Relaxed point defects in TaScC2 (R-3m)

Each is one defect in a periodic cell, named by the atoms that it adds and removes. Nearby atoms may have rearranged, and its site needn't be the most stable one. Unless it was free, the lattice is the bulk crystal's, which may come from another functional.

One C vacancy (C29Sc15Ta15), relaxed in r2SCAN:
59
Lattice="-4.7903 8.297 0 7.9838 -0.9219 -5.2967 -7.9838 -0.9219 -5.2967" pbc="T T T"
C -3.197 1.839 -9.354
C -1.596 -0.934 -9.342
C -4.788 4.628 -9.336
Sc 0 0.053 -7.986
Sc -1.593 2.769 -7.952
Sc -6.433 5.499 -7.997
Sc -3.149 5.502 -7.993
Sc -3.179 0.002 -7.935
Sc 3.179 -0.005 -7.923
Sc -4.79 2.775 -7.944
Sc 1.587 2.761 -7.927
Sc -0.007 5.522 -7.929
C -4.803 0.911 -6.535
C -1.603 0.911 -6.533
C 1.591 0.9 -6.541
C 4.8 0.924 -6.539
C -6.373 3.705 -6.525
C -3.203 3.691 -6.528
C 0.005 3.692 -6.544
C 3.189 3.681 -6.534
C -7.966 6.455 -6.531
C -1.611 6.463 -6.535
C 1.593 6.459 -6.538
Ta -4.816 -0.918 -5.316
Ta 4.819 -0.925 -5.311
Ta -6.409 1.816 -5.314
Ta -3.183 1.849 -5.304
Ta -0.002 1.826 -5.293
Ta -9.581 1.859 -5.299
Ta 3.212 1.886 -5.292
Ta -7.955 4.624 -5.311
Ta -1.622 4.612 -5.301
Ta 1.581 4.589 -5.311
Ta 3.183 7.354 -5.287
Ta -1.69 -0.869 -5.219
Ta 1.697 -0.861 -5.221
Ta -4.798 4.496 -5.225
C -3.167 -0.012 -4.068
C 0.002 -0.017 -4.087
C 3.17 -0.015 -4.066
C -4.785 2.796 -4.066
C -1.597 2.768 -4.057
C 1.598 2.772 -4.059
C -6.376 5.538 -4.081
C -3.204 5.543 -4.085
C -6.387 0.001 -4.043
C -7.989 2.748 -4.046
C -9.596 5.535 -4.042
C 0.011 5.534 -4.047
Sc -0.006 3.681 -2.661
Sc -4.788 6.452 -2.664
Sc -1.595 0.936 -2.628
Sc 1.596 0.936 -2.633
Sc -3.182 3.682 -2.634
Sc -1.59 6.446 -2.638
C 0.007 1.853 -1.244
C -1.598 4.614 -1.239
C -3.188 7.369 -1.242
Ta -3.177 5.537 -0.013
